Relaxed structures from a DFT study of an O vacancy near the interface of amorphous SiO2 on amorphous InGaZnO4 (model 2)

They can include metastable forms and reference structures, such as a clean host or a free molecule. Learned potentials proposed many of the starting structures, and made any amorphous part.

A reaction's end (Ga20H2In20O149Si35Zn20), relaxed in r2SCAN:
246
Lattice="11 0 0 0 11 0 0 0 26.7144" pbc="T T T"
In 8.404 5.758 0.088
O 3.52 9.039 0.144
In 10.993 9.023 0.059
Zn 9.025 1.144 0.234
O 6.986 1.425 0.153
O 7.252 3.927 0.526
Zn 10.731 3.496 0.614
O 6.727 6.893 0.745
O 6.801 9.466 0.902
Zn 5.895 0.151 0.985
O 9.748 10.534 0.993
Ga 2.544 10.508 1.105
Zn 2.657 7.549 1.232
O 9.734 7.8 1.291
Zn 2.356 2.543 1.724
O 3.963 6.239 1.688
O 4.228 0.035 1.798
O 9.536 2.397 1.784
O 1.44 9.164 1.811
O 1.019 4.065 2.014
O 9.079 5.318 2.094
O 1.626 0.841 2.155
In 8.494 9.226 2.267
Zn 10.566 0.723 2.448
Zn 10.708 6.553 2.354
In 7.895 3.432 2.585
In 5.725 6.662 2.59
O 1.49 6.828 2.943
O 3.537 3.324 2.958
In 2.846 5.242 3.192
O 6.602 2.003 3.368
O 7.472 7.642 3.457
Ga 4.56 10.265 3.476
O 8.939 10.822 3.538
O 6.753 5.068 3.643
Ga 1.626 8.587 3.64
O 3.53 8.758 3.711
In 0.064 3.614 3.801
Ga 8.492 5.981 3.836
O 6.363 10.194 3.758
Zn 4.817 2.401 4.025
O 0.164 1.641 4.25
Zn 1.916 0.831 4.265
Ga 7.365 0.668 4.429
O 9.145 4.067 4.405
O 4.438 6.264 4.417
O 10.069 6.733 4.425
O 3.855 0.634 4.497
O 0.914 10.017 4.618
O 1.544 4.644 5.081
Zn 6.881 8.684 5.116
Zn 10.084 0.1 5.156
Ga 5.729 5.149 5.332
Ga 3.718 7.723 5.456
O 1.791 7.785 5.546
O 4.563 3.653 5.595
O 8.627 1.349 5.654
O 5.026 9.027 5.964
Ga 2.765 3.625 6.142
In 0.25 6.341 6.122
O 6.643 6.742 6.126
O 8.313 9.577 6.085
O 6.168 0.979 6.246
O 2.363 1.808 6.302
In 9.028 3.254 6.415
O 7.038 4.234 6.412
In 4.293 0.095 6.524
Ga 1.09 9.493 6.465
O 10.986 10.985 6.937
O 3.973 6.686 7.034
O 9.549 5.318 7.125
Zn 7.848 0.404 7.291
Zn 6.146 2.702 7.282
Ga 7.73 5.806 7.324
O 2.687 9.898 7.271
Ga 0.885 1.5 7.432
O 10.883 3.036 7.42
O 10.87 8.333 7.444
Zn 5.561 7.765 7.493
Ga 9.049 8.851 7.566
O 2.812 4.127 7.902
O 8.039 2.291 8.141
O 1.062 6.106 8.187
O 8.207 7.414 8.346
Ga 2.969 5.964 8.368
O 4.405 0.649 8.6
Zn 10.96 4.535 8.664
O 8.372 10.143 8.769
Zn 3.331 2.517 8.876
O 5.406 3.082 9.022
O 5.415 8.77 9.048
O 1.645 1.465 9.116
O 7.187 5.26 9.07
Ga 0.66 7.836 9.226
In 3.533 9.738 9.185
O 2.569 7.763 9.545
Ga 8.586 2.733 9.823
O 4.165 5.772 9.82
Ga 8.705 6.201 9.816
Ga 5.654 4.666 9.936
O 0.499 9.598 10.039
Zn 9.838 10.61 9.989
O 9.947 1.539 10.177
O 9.484 4.415 10.175
O 10.329 7.09 10.242
In 7.035 8.995 10.285
In 5.27 1.376 10.445
Ga 0.672 2.031 10.545
O 3.673 2.668 10.857
O 1.009 3.839 10.908
O 7.361 2.2 11.131
Ga 3.68 7.103 11.131
O 3.484 10.622 11.07
O 7.867 7.167 11.157
O 6.098 10.659 11.313
O 8.738 9.794 11.496
Ga 2.723 3.93 11.686
In 1.555 10.16 11.749
O 5.939 4.758 11.764
O 5.277 7.889 11.867
Zn 10.555 4.719 11.981
O 0.877 1.145 12.137
O 2.978 5.705 12.246
In 9.658 8.008 12.218
O 2.684 8.292 12.271
In 7.649 0.433 12.441
Zn 6.972 3.436 12.731
In 6.679 6.459 12.759
In 4.388 9.665 12.763
O 10.742 6.364 12.893
Zn 1.455 7.074 13.168
O 0.296 9.113 13.309
O 6.212 1.861 13.496
O 2.59 3.437 13.46
O 8.064 4.814 13.644
O 8.099 7.735 13.745
O 10.368 3.628 13.8
O 2.449 10.519 13.8
O 8.99 0.723 13.884
In 0.913 2.162 13.924
O 5.614 10.49 14.187
In 3.49 5.098 14.265
O 5.308 6.219 14.424
Si 1.146 9.888 14.493
Si 5.627 1.005 14.753
Si 9.156 4.242 14.759
O 0.177 0.091 15.038
O 2.182 6.525 15.058
O 4.168 1.561 15.207
Si 9.534 10.99 15.184
Si 8.193 8.111 15.311
O 8.998 9.494 15.402
O 8.314 3.053 15.502
O 4.071 8.241 15.599
Si 5.334 7.227 15.728
O 1.645 2.47 15.765
O 1.474 8.938 15.753
O 6.66 8.103 15.864
Si 2.557 7.783 16.029
O 6.598 1.154 16.056
Si 3.18 2.413 16.137
O 3.861 3.997 16.166
O 8.988 7.096 16.255
O 9.183 0.79 16.535
Si 7.976 1.857 16.532
Si 9.377 5.646 16.853
O 5.093 6.215 16.972
H 10.819 3.202 17.14
Si 4.62 4.749 17.448
O 2.606 7.489 17.599
O 3.219 1.911 17.661
H 10.317 3.1 17.677
O 8.169 5.046 17.788
O 5.86 3.865 17.895
O 7.924 2.406 18.05
O 10.519 6.015 17.99
O 0.806 0.719 18.394
Si 7.361 3.844 18.505
O 3.595 4.846 18.664
Si 2.076 1.709 18.78
Si 2.537 7.873 19.167
O 9.902 9.727 19.206
O 1.458 3.118 19.257
O 2.948 9.407 19.441
Si 10.884 0.002 19.537
Si 10.795 6.448 19.544
O 1.057 7.455 19.628
O 2.944 1.017 19.962
O 7.366 3.946 20.112
O 3.573 7.025 20.055
Si 3.748 5.436 20.177
O 9.938 1.084 20.31
O 9.634 7.345 20.277
O 0.087 5.075 20.384
Si 9.286 8.917 20.524
Si 2.568 10.554 20.529
Si 1.233 3.945 20.628
O 0.969 10.49 20.643
O 5.209 5.226 20.759
O 7.696 8.991 20.911
O 2.603 4.714 21.047
Si 6.479 4.463 21.37
Si 9.406 0.52 21.746
O 7.783 0.483 21.832
O 0.941 2.832 21.763
O 9.818 9.899 21.77
O 3.205 10.422 21.978
O 5.897 3.229 22.238
Si 7.254 9.96 22.173
O 7.315 5.49 22.261
O 5.662 9.833 22.289
O 10.043 1.432 22.915
Si 4.425 10.576 23.005
Si 0.443 2.219 23.165
O 4.899 1.079 23.347
O 9.603 4.958 23.394
O 8.84 7.381 23.363
Si 8.256 5.868 23.519
Si 5.326 2.607 23.597
O 7.856 9.703 23.668
O 1.383 1.193 24.021
O 3.968 3.336 24.169
O 0.443 3.441 24.209
O 0.934 5.973 24.277
Si 8.881 8.652 24.368
O 3.922 9.903 24.375
Si 10.766 4.863 24.488
O 6.472 2.794 24.743
O 3.202 7.346 24.797
O 10.315 9.166 24.831
O 7.554 5.63 24.925
Si 2.051 6.358 25.386
Si 4.001 8.644 25.374
O 5.579 8.286 25.46
Si 1.212 1.254 25.649
Si 3.474 3.507 25.7
O 8.162 8.182 25.776
O 2.767 4.946 25.895
O 10.229 4.881 26.041
O 10.794 1.817 26.197
O 2.387 2.352 26.239
O 1.541 10.796 26.261
Si 6.377 2.886 26.365
Si 6.746 8.235 26.545
O 1.297 7.127 26.593
O 4.771 3.164 26.656

A reaction's end (Ga20H2In20O149Si35Zn20), relaxed in r2SCAN:
246
Lattice="11 0 0 0 11 0 0 0 26.7144" pbc="T T T"
In 8.354 5.811 0.09
In 10.982 9.04 0.087
Zn 9.001 1.182 0.232
O 6.967 1.482 0.154
O 3.514 9.068 0.168
Zn 10.696 3.553 0.611
O 7.211 3.979 0.554
O 6.642 6.921 0.742
O 6.778 9.51 0.917
Zn 5.893 0.211 1.004
O 9.721 10.565 0.976
Ga 2.53 10.535 1.106
Zn 2.662 7.578 1.26
O 9.719 7.835 1.323
Zn 2.328 2.556 1.724
O 3.936 6.229 1.685
O 4.215 0.068 1.791
O 9.527 2.43 1.789
O 1.431 9.193 1.821
O 1.003 4.088 2.008
O 9.056 5.346 2.084
O 1.606 0.855 2.158
In 8.468 9.247 2.269
Zn 10.548 0.736 2.436
Zn 10.687 6.566 2.358
In 7.876 3.448 2.584
In 5.691 6.657 2.598
O 1.47 6.84 2.936
O 3.492 3.312 2.989
In 2.808 5.24 3.174
O 6.588 1.993 3.336
O 7.448 7.639 3.441
Ga 4.563 10.248 3.441
O 8.928 10.833 3.525
O 6.736 5.066 3.632
Ga 1.623 8.591 3.635
O 3.538 8.738 3.682
O 6.365 10.187 3.733
In 0.04 3.603 3.778
Ga 8.475 5.996 3.828
Zn 4.805 2.378 3.999
O 0.146 1.637 4.239
Zn 1.917 0.837 4.251
Ga 7.351 0.673 4.421
O 9.133 4.085 4.391
O 4.42 6.239 4.41
O 10.049 6.751 4.421
O 3.867 0.604 4.477
O 0.918 10.015 4.61
Zn 10.078 0.084 5.131
O 1.525 4.645 5.055
Zn 6.883 8.679 5.091
Ga 5.722 5.129 5.315
Ga 3.713 7.702 5.44
O 1.795 7.77 5.526
O 8.638 1.357 5.623
O 4.569 3.625 5.58
O 5.034 8.994 5.939
Ga 2.758 3.605 6.078
In 0.24 6.329 6.1
O 6.651 6.728 6.098
O 8.326 9.558 6.051
O 6.189 0.941 6.196
O 2.348 1.791 6.197
In 9.04 3.262 6.393
O 7.035 4.221 6.386
Ga 1.091 9.476 6.445
In 4.321 0.04 6.483
O 10.975 10.959 6.914
O 3.988 6.659 7.017
O 9.546 5.328 7.112
Zn 6.153 2.667 7.224
O 2.701 9.854 7.235
Zn 7.889 0.393 7.257
Ga 0.889 1.485 7.336
Ga 7.728 5.791 7.296
O 10.906 3.033 7.367
O 10.878 8.303 7.411
Zn 5.576 7.737 7.465
Ga 9.065 8.82 7.524
O 2.792 4.079 7.846
O 8.041 2.277 8.078
O 1.101 6.102 8.153
Ga 2.987 5.903 8.325
O 8.184 7.42 8.35
O 4.454 0.566 8.553
Zn 0.106 4.468 8.669
O 8.421 10.127 8.726
Zn 3.382 2.473 8.805
O 1.712 1.402 8.979
O 5.408 3.012 8.965
O 7.183 5.237 9.037
O 5.433 8.706 9.038
In 3.548 9.686 9.144
Ga 0.7 7.797 9.194
O 2.615 7.732 9.577
Ga 8.626 2.683 9.746
O 4.116 5.663 9.802
Ga 8.747 6.131 9.766
Ga 5.644 4.604 9.855
Zn 9.947 10.547 9.909
O 9.993 1.49 10.028
O 0.614 9.554 9.981
O 9.517 4.359 10.081
O 10.342 7.062 10.17
In 7.14 8.883 10.176
In 5.245 1.246 10.435
Ga 0.726 1.988 10.383
O 1.108 3.82 10.652
O 3.676 2.586 10.797
O 7.382 2.07 11.013
O 3.586 10.596 11.043
Ga 3.709 7.064 11.111
O 7.921 7.069 11.144
O 6.188 10.516 11.27
O 8.853 9.695 11.408
Ga 2.791 3.95 11.551
O 5.84 4.682 11.691
In 1.647 10.095 11.734
Zn 10.663 4.61 11.816
O 5.35 7.749 11.81
O 0.879 1.037 11.907
O 2.961 5.71 12.209
In 9.707 7.888 12.194
In 7.785 0.363 12.277
O 2.809 8.331 12.343
Zn 6.787 3.265 12.563
In 4.609 9.58 12.638
O 10.871 6.247 12.741
In 6.733 6.304 12.716
O 10.334 3.137 13.227
Zn 1.5 7.085 13.19
O 6.078 1.679 13.302
O 2.622 3.412 13.315
O 8.052 4.511 13.33
O 0.34 8.989 13.296
In 1.126 1.918 13.736
O 8.223 7.485 13.777
O 2.183 10.789 13.793
O 8.596 0.216 14.055
Si 9.272 3.89 14.242
In 3.463 5.054 14.224
O 5.448 10.405 14.289
O 5.33 6.122 14.387
Si 1.047 9.889 14.492
Si 5.548 0.967 14.679
H 10.011 4.939 14.915
O 2.222 6.521 15.071
O 10.971 10.952 15.079
O 4.102 1.553 15.171
Si 9.375 10.674 15.316
O 8.619 2.893 15.355
Si 8.313 7.766 15.371
O 1.586 2.483 15.609
O 9.162 9.106 15.632
Si 5.39 7.101 15.716
O 4.162 8.156 15.655
O 1.598 8.973 15.69
O 6.54 1.345 15.92
O 6.768 7.886 15.871
Si 2.619 7.785 16.038
Si 3.095 2.405 16.082
O 3.821 3.965 16.137
O 9.015 6.597 16.218
Si 8.004 1.827 16.415
O 8.959 0.539 16.605
O 5.129 6.102 16.957
H 10.291 4.578 17.087
Si 4.613 4.659 17.432
Si 9.424 5.684 17.487
O 3.054 1.971 17.625
O 2.542 7.565 17.628
O 8.006 2.467 17.901
O 5.829 3.75 17.907
O 8.062 5.113 18.16
O 0.671 0.864 18.468
O 10.208 6.609 18.546
Si 7.311 3.746 18.573
O 3.593 4.833 18.647
Si 1.965 1.835 18.803
Si 2.628 7.968 19.196
O 1.384 3.26 19.305
O 9.855 9.827 19.431
O 3.004 9.517 19.455
Si 10.823 0.133 19.657
O 3.745 7.087 19.947
O 1.231 7.576 19.878
O 2.881 1.144 19.951
Si 10.879 6.721 20.003
Si 3.834 5.492 20.119
O 7.277 3.637 20.184
O 9.897 1.234 20.435
Si 2.566 10.667 20.523
O 0.155 5.23 20.603
Si 1.293 4.071 20.708
O 5.306 5.238 20.66
O 0.971 10.585 20.675
Si 9.356 9.122 20.847
O 9.902 7.611 20.934
O 2.694 4.826 21.045
O 7.753 9.149 21.134
Si 6.458 4.378 21.375
O 1.039 2.944 21.84
Si 9.362 0.755 21.901
O 7.743 0.652 22.032
O 9.853 10.178 22.022
O 3.225 10.542 21.961
O 7.358 5.377 22.241
O 5.732 3.257 22.275
O 5.66 9.934 22.425
Si 7.246 10.112 22.363
O 9.997 1.735 23.008
Si 4.369 10.643 23.068
Si 0.473 2.375 23.232
O 9.63 5.065 23.423
O 8.649 7.433 23.397
O 4.808 1.13 23.495
Si 8.212 5.869 23.527
Si 5.233 2.666 23.666
O 7.851 9.817 23.848
O 1.353 1.27 24.048
O 3.888 3.414 24.227
O 0.517 3.579 24.29
O 0.931 6.092 24.305
Si 8.831 8.659 24.439
O 3.798 9.913 24.378
Si 10.775 4.978 24.531
O 6.412 2.871 24.769
O 3.236 7.344 24.849
O 7.511 5.591 24.926
O 10.304 9.08 24.86
Si 2.044 6.41 25.432
O 5.576 8.396 25.447
Si 3.982 8.682 25.392
Si 1.179 1.292 25.675
Si 3.421 3.557 25.763
O 8.14 8.153 25.848
O 2.7 4.984 25.973
O 10.212 4.978 26.073
O 10.759 1.867 26.198
O 2.354 2.378 26.289
O 1.508 10.829 26.269
Si 6.338 2.943 26.39
O 1.293 7.188 26.629
Si 6.701 8.278 26.571
O 4.73 3.207 26.701

A reaction's end (Ga20H2In20O149Si35Zn20), relaxed in HSE06:
246
Lattice="11 0 0 0 11 0 0 0 26.7144" pbc="T T T"
In 8.346 5.66 0.043
O 6.95 1.377 0.123
In 0 9.032 0.067
O 3.531 9.054 0.116
Zn 9.01 1.131 0.202
O 7.228 3.87 0.516
Zn 10.709 3.49 0.616
O 6.744 6.853 0.735
Zn 5.872 0.072 0.928
O 6.822 9.418 0.906
O 9.753 10.543 0.982
Ga 2.548 10.527 1.1
Zn 2.682 7.567 1.217
O 9.792 7.853 1.346
O 9.492 2.381 1.742
Zn 2.336 2.583 1.726
O 3.992 6.272 1.714
O 4.233 0.015 1.8
O 1.47 9.174 1.805
O 0.975 4.074 2.026
O 1.638 0.863 2.145
O 9.056 5.321 2.054
Zn 10.736 6.529 2.324
In 8.523 9.233 2.265
Zn 10.561 0.753 2.425
In 7.906 3.428 2.59
In 5.757 6.668 2.592
O 1.515 6.837 2.941
O 3.514 3.359 2.97
In 2.882 5.283 3.212
O 6.607 2.035 3.399
O 7.483 7.651 3.453
Ga 4.559 10.285 3.491
O 8.936 10.826 3.532
O 6.769 5.083 3.646
Ga 1.641 8.597 3.635
O 3.533 8.781 3.736
In 0.099 3.639 3.845
Ga 8.508 5.987 3.799
O 6.357 10.21 3.778
Zn 4.807 2.424 4.028
O 0.165 1.658 4.224
Zn 1.913 0.831 4.253
Ga 7.372 0.676 4.414
O 9.159 4.056 4.376
O 4.457 6.29 4.425
O 10.093 6.693 4.402
O 3.855 0.649 4.514
O 0.923 10.021 4.614
Zn 10.091 0.124 5.146
O 1.556 4.67 5.093
Zn 6.885 8.697 5.121
Ga 5.745 5.168 5.332
Ga 3.722 7.744 5.465
O 1.791 7.803 5.547
O 8.616 1.352 5.649
O 4.565 3.692 5.587
O 5.029 9.041 5.979
In 0.259 6.37 6.112
O 6.636 6.744 6.143
O 8.317 9.581 6.096
Ga 2.78 3.654 6.155
O 6.158 0.992 6.28
O 2.361 1.847 6.305
In 9.012 3.258 6.39
O 7.048 4.242 6.413
In 4.301 0.104 6.54
Ga 1.104 9.515 6.465
O 0.009 0.011 6.919
O 3.952 6.718 7.047
O 9.55 5.331 7.086
Zn 7.846 0.407 7.288
Zn 6.162 2.716 7.303
Ga 7.738 5.814 7.324
O 2.698 9.914 7.283
Ga 0.885 1.532 7.424
O 10.861 3.05 7.381
O 10.88 8.363 7.449
Zn 5.549 7.773 7.504
Ga 9.056 8.858 7.572
O 2.825 4.155 7.909
O 8.053 2.304 8.144
O 1.048 6.123 8.177
O 8.227 7.413 8.334
Ga 2.956 5.99 8.38
O 4.391 0.66 8.62
Zn 10.901 4.568 8.601
O 8.376 10.143 8.774
Zn 3.318 2.543 8.897
O 5.411 3.101 9.039
O 1.62 1.52 9.116
O 7.178 5.29 9.069
O 5.421 8.785 9.061
Ga 0.649 7.855 9.234
In 3.542 9.739 9.194
O 2.554 7.77 9.552
Ga 8.59 2.743 9.826
O 4.161 5.795 9.828
Ga 8.69 6.227 9.824
Ga 5.65 4.692 9.939
Zn 9.829 10.619 10.009
O 0.49 9.61 10.059
O 9.942 1.549 10.2
O 9.482 4.433 10.153
O 10.308 7.12 10.244
In 7.033 9.029 10.288
In 5.279 1.399 10.435
Ga 0.664 2.034 10.571
O 3.689 2.678 10.874
O 1.008 3.818 10.985
O 7.366 2.213 11.136
O 3.463 10.59 11.078
Ga 3.662 7.099 11.153
O 7.844 7.196 11.158
O 6.097 10.69 11.297
O 8.718 9.802 11.508
Ga 2.726 3.915 11.724
O 5.96 4.781 11.761
In 1.543 10.151 11.765
O 5.249 7.893 11.895
Zn 10.551 4.724 11.993
O 0.881 1.14 12.157
In 9.634 8.018 12.225
O 2.987 5.69 12.267
O 2.66 8.281 12.28
In 7.633 0.447 12.443
Zn 6.961 3.445 12.741
In 6.661 6.479 12.762
In 4.36 9.66 12.768
O 10.72 6.381 12.877
Zn 1.43 7.081 13.194
O 0.285 9.105 13.319
O 6.213 1.858 13.503
O 2.607 3.438 13.498
O 8.059 4.798 13.672
O 10.368 3.622 13.821
O 8.084 7.725 13.754
O 2.433 10.503 13.806
O 8.954 0.671 13.903
In 0.918 2.173 13.929
O 5.582 10.494 14.173
In 3.483 5.108 14.286
O 5.301 6.215 14.436
Si 1.131 9.882 14.502
Si 5.618 1 14.751
Si 9.149 4.218 14.777
O 0.158 0.076 15.045
O 2.178 6.529 15.064
O 4.17 1.567 15.212
Si 9.52 10.956 15.198
Si 8.185 8.086 15.322
O 9.008 9.454 15.423
O 8.323 3.019 15.514
O 4.07 8.23 15.613
Si 5.33 7.217 15.741
O 1.645 2.444 15.77
O 1.475 8.934 15.759
O 6.654 8.092 15.875
Si 2.556 7.782 16.036
O 6.589 1.131 16.052
Si 3.177 2.407 16.142
O 3.844 3.995 16.178
O 8.967 7.054 16.253
O 9.161 0.75 16.548
Si 7.966 1.826 16.535
Si 9.369 5.614 16.857
O 5.09 6.201 16.978
H 10.843 3.209 17.135
Si 4.617 4.737 17.453
O 2.604 7.475 17.599
O 3.221 1.902 17.663
H 10.33 3.101 17.663
O 8.172 5.011 17.797
O 5.858 3.849 17.879
O 10.51 5.999 17.987
O 7.906 2.376 18.051
O 0.819 0.708 18.402
Si 7.351 3.815 18.499
O 3.608 4.838 18.679
Si 2.087 1.695 18.785
Si 2.536 7.86 19.163
O 9.918 9.718 19.201
O 1.472 3.102 19.266
O 2.947 9.392 19.428
Si 10.796 6.436 19.535
Si 10.898 10.99 19.54
O 1.057 7.439 19.615
O 2.959 0.997 19.958
O 7.343 3.921 20.102
O 3.568 7.019 20.059
Si 3.75 5.433 20.186
O 9.949 1.069 20.306
O 9.644 7.339 20.268
O 0.094 5.064 20.372
Si 9.299 8.909 20.512
Si 2.579 10.535 20.519
Si 1.239 3.939 20.626
O 0.982 10.479 20.643
O 5.206 5.231 20.776
O 7.713 8.983 20.899
O 2.604 4.711 21.051
Si 6.477 4.455 21.362
Si 9.419 0.508 21.739
O 7.8 0.468 21.83
O 0.941 2.835 21.765
O 9.829 9.889 21.759
O 3.227 10.385 21.96
O 5.9 3.23 22.237
O 7.337 5.481 22.227
Si 7.28 9.945 22.166
O 5.69 9.825 22.275
O 10.051 1.423 22.904
Si 4.446 10.559 22.98
Si 0.443 2.219 23.161
O 4.893 1.07 23.309
O 9.609 4.955 23.387
O 8.847 7.366 23.358
Si 8.259 5.857 23.494
Si 5.319 2.592 23.581
O 7.877 9.683 23.66
O 1.381 1.198 24.017
O 3.963 3.318 24.153
O 0.434 3.438 24.204
O 0.937 5.963 24.282
Si 8.893 8.63 24.368
O 3.963 9.889 24.355
Si 10.765 4.86 24.484
O 6.456 2.762 24.733
O 3.208 7.346 24.779
O 10.319 9.141 24.844
O 7.531 5.605 24.881
Si 2.063 6.359 25.375
Si 4.018 8.635 25.358
O 5.589 8.261 25.471
Si 1.208 1.266 25.643
Si 3.471 3.503 25.679
O 8.174 8.148 25.769
O 2.794 4.953 25.874
O 10.21 4.876 26.028
O 10.79 1.818 26.185
O 2.371 2.373 26.228
O 1.548 10.815 26.258
Si 6.352 2.837 26.352
Si 6.765 8.195 26.541
O 4.755 3.14 26.638
O 1.322 7.125 26.586

A reaction's end (Ga20H2In20O149Si35Zn20), relaxed in HSE06:
246
Lattice="11 0 0 0 11 0 0 0 26.7144" pbc="T T T"
In 8.302 5.716 0.047
O 6.931 1.434 0.129
O 3.529 9.083 0.141
In 10.99 9.05 0.098
Zn 8.99 1.171 0.202
O 7.194 3.922 0.544
Zn 10.681 3.549 0.616
O 6.657 6.875 0.734
Zn 5.869 0.126 0.937
O 6.798 9.457 0.918
O 9.727 10.575 0.967
Ga 2.536 10.553 1.103
Zn 2.684 7.595 1.245
O 9.777 7.89 1.381
O 9.486 2.417 1.744
Zn 2.314 2.59 1.728
O 3.962 6.261 1.709
O 4.223 0.049 1.794
O 1.464 9.202 1.815
O 0.969 4.098 2.023
O 9.037 5.351 2.046
O 1.623 0.873 2.153
Zn 10.712 6.549 2.336
In 8.493 9.256 2.27
Zn 10.544 0.766 2.416
In 7.888 3.442 2.59
In 5.72 6.659 2.603
O 1.495 6.851 2.935
O 3.475 3.344 3.001
In 2.839 5.276 3.189
O 6.598 2.026 3.375
O 7.458 7.645 3.438
Ga 4.565 10.266 3.455
O 8.923 10.837 3.522
O 6.755 5.077 3.633
Ga 1.641 8.601 3.63
O 3.545 8.757 3.708
In 0.077 3.629 3.823
Ga 8.491 6 3.793
O 6.362 10.199 3.751
Zn 4.797 2.396 4.003
O 0.143 1.654 4.207
Zn 1.916 0.844 4.253
Ga 7.355 0.68 4.418
O 9.15 4.075 4.366
O 4.439 6.258 4.419
O 10.069 6.712 4.406
O 3.874 0.614 4.499
O 0.93 10.02 4.607
Zn 10.089 0.102 5.119
O 1.539 4.674 5.064
Zn 6.893 8.687 5.095
Ga 5.744 5.141 5.314
Ga 3.719 7.715 5.448
O 1.797 7.786 5.528
O 8.637 1.357 5.622
O 4.579 3.656 5.576
O 5.046 8.997 5.954
Ga 2.775 3.633 6.081
In 0.252 6.358 6.095
O 6.649 6.721 6.116
O 8.334 9.556 6.065
O 6.194 0.944 6.218
O 2.327 1.836 6.174
In 9.028 3.26 6.371
O 7.053 4.223 6.386
Ga 1.107 9.496 6.445
In 4.349 0.026 6.494
O 0.001 10.981 6.896
O 3.965 6.692 7.032
O 9.555 5.335 7.093
Zn 6.171 2.674 7.238
O 2.716 9.868 7.243
Zn 7.899 0.392 7.257
Ga 0.89 1.516 7.325
O 10.883 3.044 7.342
Ga 7.739 5.792 7.3
O 10.891 8.326 7.418
Zn 5.57 7.733 7.479
Ga 9.075 8.822 7.533
O 2.813 4.104 7.842
O 8.053 2.283 8.082
O 1.089 6.115 8.152
Ga 2.974 5.92 8.336
O 8.198 7.418 8.342
O 4.451 0.566 8.561
Zn 0.013 4.514 8.611
O 8.43 10.121 8.736
Zn 3.375 2.505 8.823
O 1.702 1.452 8.97
O 5.413 3.022 8.974
O 7.168 5.263 9.036
O 5.445 8.718 9.05
In 3.56 9.68 9.149
Ga 0.688 7.809 9.208
O 2.602 7.741 9.589
Ga 8.623 2.68 9.755
O 4.112 5.682 9.807
Ga 8.721 6.153 9.781
Ga 5.635 4.619 9.858
Zn 9.936 10.558 9.943
O 9.995 1.502 10.04
O 0.596 9.556 10.014
O 9.498 4.372 10.073
O 10.32 7.079 10.174
In 7.144 8.917 10.176
In 5.244 1.254 10.419
Ga 0.723 2.004 10.389
O 1.106 3.815 10.702
O 3.704 2.608 10.81
O 7.383 2.059 11.023
O 3.568 10.578 11.041
Ga 3.687 7.06 11.13
O 7.897 7.1 11.15
O 6.17 10.533 11.268
O 8.823 9.707 11.427
Ga 2.78 3.937 11.581
O 5.864 4.697 11.687
In 1.638 10.1 11.747
Zn 10.653 4.614 11.828
O 5.319 7.744 11.837
O 0.9 1.05 11.907
O 2.959 5.699 12.226
In 9.683 7.9 12.203
In 7.745 0.362 12.31
O 2.788 8.334 12.351
Zn 6.786 3.269 12.564
In 4.594 9.575 12.623
In 6.716 6.315 12.72
O 10.846 6.266 12.736
O 10.335 3.137 13.247
Zn 1.476 7.091 13.205
O 6.092 1.68 13.326
O 2.633 3.41 13.344
O 0.321 8.993 13.302
O 8.051 4.5 13.351
In 1.127 1.925 13.736
O 8.204 7.475 13.787
O 2.141 10.801 13.804
O 8.578 0.163 14.066
In 3.453 5.057 14.24
Si 9.261 3.87 14.26
O 5.414 10.409 14.268
O 5.32 6.109 14.396
Si 1.021 9.887 14.501
Si 5.536 0.959 14.684
H 9.998 4.907 14.954
O 2.216 6.519 15.072
O 10.942 10.924 15.111
O 4.098 1.556 15.174
Si 9.351 10.642 15.336
O 8.604 2.853 15.351
Si 8.297 7.744 15.382
O 1.581 2.464 15.613
Si 5.379 7.084 15.725
O 4.158 8.142 15.661
O 1.599 8.966 15.681
O 9.143 9.078 15.655
O 6.523 1.313 15.931
O 6.756 7.864 15.884
Si 2.614 7.78 16.036
Si 3.087 2.397 16.086
O 3.803 3.959 16.147
O 8.999 6.571 16.219
Si 7.986 1.8 16.419
O 8.93 0.509 16.619
O 5.113 6.088 16.961
H 10.297 4.57 17.09
Si 4.605 4.645 17.436
Si 9.419 5.668 17.489
O 3.053 1.957 17.625
O 2.533 7.555 17.621
O 7.993 2.451 17.897
O 5.828 3.741 17.891
O 8.065 5.091 18.163
O 0.681 0.855 18.477
O 10.198 6.597 18.545
Si 7.304 3.73 18.565
O 3.603 4.819 18.66
Si 1.975 1.821 18.808
Si 2.625 7.957 19.185
O 1.401 3.246 19.314
O 3.003 9.504 19.435
O 9.869 9.819 19.43
Si 10.836 0.122 19.661
O 2.894 1.124 19.948
O 3.741 7.082 19.939
O 1.23 7.564 19.863
Si 10.881 6.71 19.994
Si 3.835 5.49 20.124
O 7.256 3.625 20.172
O 9.909 1.219 20.436
Si 2.577 10.647 20.511
O 0.163 5.221 20.588
Si 1.301 4.067 20.707
O 5.304 5.248 20.673
O 0.984 10.574 20.675
Si 9.372 9.113 20.84
O 9.915 7.604 20.927
O 2.695 4.827 21.048
O 7.772 9.139 21.126
Si 6.46 4.38 21.365
O 1.042 2.949 21.842
Si 9.379 0.741 21.899
O 3.246 10.498 21.94
O 7.765 0.635 22.039
O 9.867 10.165 22.016
O 7.383 5.378 22.204
O 5.743 3.269 22.277
O 5.688 9.928 22.411
Si 7.273 10.095 22.361
O 10.011 1.724 23.001
Si 4.39 10.629 23.041
Si 0.478 2.375 23.23
O 4.799 1.128 23.444
O 9.634 5.053 23.418
O 8.669 7.414 23.397
Si 8.219 5.856 23.503
Si 5.228 2.655 23.648
O 7.867 9.789 23.845
O 1.359 1.277 24.046
O 3.886 3.4 24.213
O 0.516 3.578 24.286
O 0.929 6.087 24.309
Si 8.845 8.633 24.444
O 3.845 9.906 24.362
Si 10.774 4.974 24.529
O 6.397 2.836 24.762
O 3.236 7.351 24.826
O 7.49 5.563 24.881
O 10.306 9.065 24.879
Si 2.053 6.416 25.419
Si 4 8.675 25.376
O 5.587 8.362 25.456
Si 1.181 1.305 25.671
Si 3.42 3.558 25.744
O 8.155 8.107 25.844
O 2.727 4.996 25.95
O 10.196 4.971 26.061
O 10.76 1.87 26.186
O 2.343 2.402 26.282
O 1.521 10.849 26.268
Si 6.314 2.895 26.38
O 1.314 7.191 26.62
Si 6.721 8.23 26.568
O 4.717 3.192 26.686
